Relaxed structures: Fd-3m Si(100) on Ibam SiS2(010)

2 cells of Si(100) on 1 of SiS2(010), with [010] along [001]; the film is strained by +2.7% and +1.7% in the plane and −1.9% along its normal. The learned potential PET-MAD placed the film on the substrate, for up to three pairs of terminations. DFT then relaxed up to 6 Å on each side of the interface, with the rest of the substrate held and the rest of the film rigid, and the same atoms of each slab alone.

The interface (H4S16Si42), relaxed in r2SCAN+rVV10:
62
Lattice="5.5245 0 0 0 5.5796 0 0 0 56" pbc="T T F"
S 2.76 1.646 7.314
S 5.522 3.941 7.318
Si 1.379 2.792 8.468
Si 4.141 2.793 8.468
S 5.522 1.631 9.604
S 2.759 3.947 9.61
S 2.762 1.167 12.178
S 0 4.412 12.178
Si 1.381 0 13.306
Si 4.143 0 13.306
S 0 1.167 14.435
S 2.762 4.412 14.435
S 2.762 1.623 16.925
S 0 3.957 16.925
Si 1.381 2.79 18.053
Si 4.143 2.79 18.053
S 0 1.623 19.181
S 2.762 3.957 19.181
S 2.826 1.122 21.606
S 0.089 4.375 21.692
Si 1.433 0.025 22.799
Si 4.252 0.038 22.766
S 0.071 1.277 23.838
S 2.856 4.557 24.048
Si 0.549 3.66 26.085
Si 2.262 5.289 26.526
Si 1.49 1.837 27.341
Si 4.321 4.504 27.454
Si 0.137 0.393 28.744
Si 2.981 3.049 28.766
Si 1.57 4.524 30.049
Si 4.345 1.742 30.153
Si 2.954 0.347 31.437
Si 0.191 3.137 31.437
Si 1.573 1.742 32.769
Si 4.335 4.532 32.769
Si 0.191 0.347 34.101
Si 2.954 3.137 34.101
Si 4.335 1.742 35.433
Si 1.573 4.532 35.433
Si 2.954 0.347 36.765
Si 0.191 3.137 36.765
Si 1.573 1.742 38.097
Si 4.335 4.532 38.097
Si 0.191 0.347 39.429
Si 2.954 3.137 39.429
Si 4.335 1.742 40.761
Si 1.573 4.532 40.761
Si 2.954 0.347 42.093
Si 0.191 3.137 42.093
Si 1.576 1.746 43.423
Si 4.339 4.536 43.423
Si 0.21 0.338 44.755
Si 2.973 3.128 44.755
Si 4.357 1.733 46.088
Si 1.595 4.523 46.088
Si 2.754 0.558 47.357
Si 5.516 3.348 47.357
H 1.71 1.581 47.615
H 4.472 4.371 47.615
H 3.188 0.137 48.713
H 0.426 2.927 48.713

The strained slab of Fd-3m Si(100) alone (H4Si34), relaxed in r2SCAN+rVV10:
38
Lattice="5.5245 0 0 0 5.5796 0 0 0 35.84" pbc="T T F"
Si 3.572 0.882 6.742
Si 5.152 2.482 6.771
Si 1.608 1.686 7.736
Si 4.366 4.48 7.726
Si 0.288 0.226 9.108
Si 2.925 3.145 9.109
Si 4.37 1.685 10.395
Si 1.607 4.476 10.522
Si 2.989 0.29 11.798
Si 0.227 3.08 11.798
Si 1.608 1.685 13.13
Si 4.37 4.475 13.13
Si 0.227 0.29 14.462
Si 2.989 3.08 14.462
Si 4.37 1.685 15.794
Si 1.608 4.475 15.794
Si 2.989 0.29 17.126
Si 0.227 3.08 17.126
Si 1.608 1.685 18.458
Si 4.37 4.475 18.458
Si 0.227 0.29 19.79
Si 2.989 3.08 19.79
Si 4.37 1.685 21.122
Si 1.608 4.475 21.122
Si 2.989 0.29 22.454
Si 0.227 3.08 22.454
Si 1.612 1.688 23.783
Si 4.374 4.478 23.783
Si 0.245 0.281 25.115
Si 3.008 3.071 25.115
Si 4.392 1.676 26.449
Si 1.63 4.466 26.449
Si 2.789 0.501 27.717
Si 0.027 3.291 27.717
H 1.745 1.524 27.975
H 4.507 4.313 27.975
H 3.224 0.08 29.073
H 0.461 2.869 29.073
